Relaxed crystal structures

CrTiN2 (I41/amd), relaxed in revTPSS:
{"group": "I4_1/amd", "origin": 1, "cell": {"a": 4.187, "c": 8.316}, "sites": [["Ti", "4a", 0, 0, 0], ["Cr", "4b", 0, 0, 0.5], ["N", "8e", 0, 0, 0.2531]]}

CrTi2VN4 (I-4m2), relaxed in r2SCAN:
{"group": "I-4m2", "cell": {"a": 4.194, "c": 8.405}, "sites": [["Ti", "2a", 0, 0, 0], ["Ti", "2c", 0, 0.5, 0.25], ["Cr", "2b", 0, 0, 0.5], ["V", "2d", 0, 0.5, 0.75], ["N", "4e", 0, 0, 0.2531], ["N", "4f", 0, 0.5, 0.4987]]}

CrTi2N3 (I4/mmm), relaxed in r2SCAN:
{"group": "I4/mmm", "cell": {"a": 2.978, "c": 12.574}, "sites": [["Cr", "2a", 0, 0, 0], ["Ti", "4e", 0, 0, 0.336], ["N", "2b", 0, 0, 0.5], ["N", "4e", 0, 0, 0.1651]]}

CrTi2N3 (P4/nmm), relaxed in r2SCAN:
{"group": "P4/nmm", "origin": 2, "cell": {"a": 2.978, "c": 12.579}, "sites": [["Cr", "2c", 0.25, 0.25, 0.0814], ["Ti", "2c", 0.25, 0.25, 0.7526], ["Ti", "2c", 0.25, 0.25, 0.4176], ["N", "2c", 0.25, 0.25, 0.9194], ["N", "2c", 0.25, 0.25, 0.2468], ["N", "2c", 0.25, 0.25, 0.5853]]}
